Relaxed structures: Pm-3m KZnF3(100) on Pm-3m SrTiO3(100)

1 cell of KZnF3(100) on 1 of SrTiO3(100), with [001] along [010]; the film is strained by −3.3% and −3.3% in the plane and +2.9% along its normal. The learned potential PET-MAD placed the film on the substrate, for up to three pairs of terminations. DFT then relaxed up to 6 Å on each side of the interface, with the rest of the substrate held and the rest of the film rigid, and the same atoms of each slab alone.

The interface (15 F, 5 K, 15 O, 5 Sr, 5 Ti and 5 Zn atoms), relaxed in r2SCAN+rVV10:
50
Lattice="3.902 0 0 0 3.902 0 0 0 51.2" pbc="T T F"
O 1.989 0.035 6.548
Ti 1.89 1.905 6.642
O 0.046 1.979 6.555
Sr 3.867 3.886 8.383
O 1.97 1.957 8.483
O 1.979 0.001 10.434
O 0.022 1.952 10.433
Ti 1.908 1.948 10.45
Sr 0 0 12.372
O 1.951 1.951 12.372
O 1.951 0 14.323
O 0 1.951 14.323
Ti 1.951 1.951 14.323
Sr 0 0 16.274
O 1.951 1.951 16.274
O 1.951 0 18.225
O 0 1.951 18.225
Ti 1.951 1.951 18.225
Sr 3.9 0.001 20.151
O 1.953 1.951 20.169
O 0.003 1.951 22.12
Ti 1.945 1.955 22.135
O 1.954 3.902 22.12
Sr 3.898 0.002 23.987
O 1.954 1.951 24.052
Zn 1.953 1.952 26.023
F 1.955 0.001 26.097
F 0.003 1.952 26.097
F 1.954 1.952 28.12
K 0.005 0.001 28.156
F 1.954 0.001 30.193
F 0.004 1.951 30.192
Zn 1.955 1.952 30.184
K 0.005 0.001 32.251
F 1.956 1.952 32.251
F 1.956 0.001 34.328
F 0.005 1.952 34.328
Zn 1.956 1.952 34.328
K 0.005 0.001 36.404
F 1.956 1.952 36.404
F 1.956 0.001 38.481
F 0.005 1.952 38.481
Zn 1.956 1.952 38.481
F 1.954 1.95 40.549
K 0.003 3.898 40.529
F 1.953 0 42.596
F 0.001 1.948 42.596
Zn 1.952 1.951 42.632
K 0.002 3.901 44.556
F 1.951 1.95 44.681

The strained slab of Pm-3m KZnF3(100) alone (15 F, 5 K and 5 Zn atoms), relaxed in r2SCAN+rVV10:
25
Lattice="3.902 0 0 0 3.902 0 0 0 32" pbc="T T F"
F 1.955 0.006 6.663
F 0.004 1.956 6.669
Zn 1.956 1.958 6.753
K 0.007 0.005 8.709
F 1.957 1.954 8.776
F 1.952 0.003 10.84
F 0.003 1.951 10.833
Zn 1.954 1.955 10.845
K 0.007 0.001 12.907
F 1.958 1.952 12.907
F 1.958 0.001 14.984
F 0.007 1.952 14.984
Zn 1.958 1.952 14.984
K 0.007 0.001 17.06
F 1.958 1.952 17.06
F 1.958 0.001 19.137
F 0.007 1.952 19.137
Zn 1.958 1.952 19.137
F 1.957 1.95 21.205
K 0.005 3.898 21.184
F 1.955 0 23.252
F 0.003 1.948 23.252
Zn 1.954 1.951 23.288
K 0.004 3.901 25.212
F 1.953 1.95 25.337

The interface (15 F, 5 K, 15 O, 5 Sr, 5 Ti and 5 Zn atoms), relaxed in r2SCAN+rVV10:
50
Lattice="3.902 0 0 0 3.902 0 0 0 51.84" pbc="T T F"
O 1.948 1.948 6.797
Sr 0.004 0.002 7.006
O 3.901 1.949 8.743
Ti 1.952 1.952 8.697
O 1.95 3.9 8.742
O 1.95 1.949 10.709
Sr 0.002 0.001 10.751
O 1.951 0 12.644
O 0 1.951 12.644
Ti 1.951 1.951 12.644
Sr 0 0 14.595
O 1.951 1.951 14.595
O 1.951 0 16.546
O 0 1.951 16.546
Ti 1.951 1.951 16.546
Sr 0 0 18.497
O 1.951 1.951 18.497
O 0.011 1.942 20.441
Ti 1.926 1.973 20.435
O 1.962 3.893 20.44
Sr 3.878 0.024 22.438
O 1.966 1.937 22.392
O 0.026 1.932 24.31
Ti 1.902 2.003 24.279
O 1.97 3.875 24.31
K 3.9 0.003 26.386
F 1.964 1.939 26.356
F 0.007 1.95 28.442
Zn 1.958 1.948 28.437
F 1.956 3.899 28.44
F 1.958 1.947 30.502
K 0.009 3.897 30.511
F 0.008 1.946 32.566
Zn 1.959 1.946 32.566
F 1.959 3.897 32.566
F 1.959 1.946 34.642
K 0.008 3.897 34.642
F 0.008 1.946 36.719
Zn 1.959 1.946 36.719
F 1.959 3.897 36.719
F 1.959 1.946 38.795
K 0.008 3.897 38.795
F 0.005 1.945 40.866
Zn 1.956 1.948 40.857
F 1.955 3.898 40.865
F 1.956 1.946 42.925
K 0.005 3.897 42.986
Zn 1.954 1.948 44.947
F 0.003 1.946 45.031
F 1.952 3.899 45.036

The strained slab of Pm-3m KZnF3(100) alone (15 F, 5 K and 5 Zn atoms), relaxed in r2SCAN+rVV10:
25
Lattice="3.902 0 0 0 3.902 0 0 0 32" pbc="T T F"
F 1.959 1.941 6.666
K 0.009 3.892 6.792
F 0.01 1.941 8.749
Zn 1.96 1.944 8.713
F 1.96 3.894 8.748
F 1.962 1.942 10.796
K 0.008 3.895 10.815
F 0.011 1.945 12.863
Zn 1.962 1.945 12.863
F 1.962 3.896 12.863
F 1.962 1.945 14.94
K 0.011 3.896 14.94
F 0.011 1.945 17.016
Zn 1.962 1.945 17.016
F 1.962 3.896 17.016
F 1.962 1.945 19.093
K 0.011 3.896 19.093
F 0.008 1.944 21.163
Zn 1.959 1.947 21.155
F 1.958 3.897 21.162
F 1.959 1.945 23.222
K 0.008 3.896 23.283
Zn 1.957 1.947 25.245
F 0.006 1.945 25.328
F 1.955 3.898 25.334

The interface (15 F, 5 K, 15 O, 5 Sr, 5 Ti and 5 Zn atoms), relaxed in r2SCAN+rVV10:
50
Lattice="3.902 0 0 0 3.902 0 0 0 51.84" pbc="T T F"
O 1.948 1.948 6.715
Sr 0.004 0.002 6.923
Ti 1.952 1.952 8.615
O 3.901 1.949 8.661
O 1.95 3.9 8.66
O 1.95 1.949 10.626
Sr 0.002 0.001 10.668
O 1.951 0 12.561
O 0 1.951 12.561
Ti 1.951 1.951 12.561
Sr 0 0 14.512
O 1.951 1.951 14.512
O 1.951 0 16.463
O 0 1.951 16.463
Ti 1.951 1.951 16.463
Sr 0 0 18.414
O 1.951 1.951 18.414
O 1.952 0.014 20.345
Ti 1.948 1.915 20.348
O 0.001 1.964 20.365
O 1.952 1.983 22.308
Sr 0 3.845 22.368
O 1.951 0.054 24.103
Ti 1.952 1.831 24.185
O 0 2.014 24.355
F 1.95 2.078 26.265
Zn 0 2.188 26.484
F 0 0.214 26.743
K 1.951 0.219 28.584
F 0 2.168 28.561
F 0 0.215 30.644
Zn 0 2.166 30.628
F 1.951 2.166 30.624
K 1.952 0.214 32.695
F 0.001 2.165 32.695
F 0.001 0.214 34.771
Zn 0.001 2.165 34.771
F 1.952 2.165 34.771
K 1.952 0.214 36.848
F 0.001 2.165 36.848
F 0.001 0.214 38.924
Zn 0.001 2.165 38.924
F 1.952 2.165 38.924
K 1.95 0.21 40.972
F 0 2.163 40.993
F 3.9 0.213 43.039
F 1.949 2.162 43.039
Zn 3.899 2.164 43.076
K 1.949 0.212 44.999
F 3.898 2.163 45.124
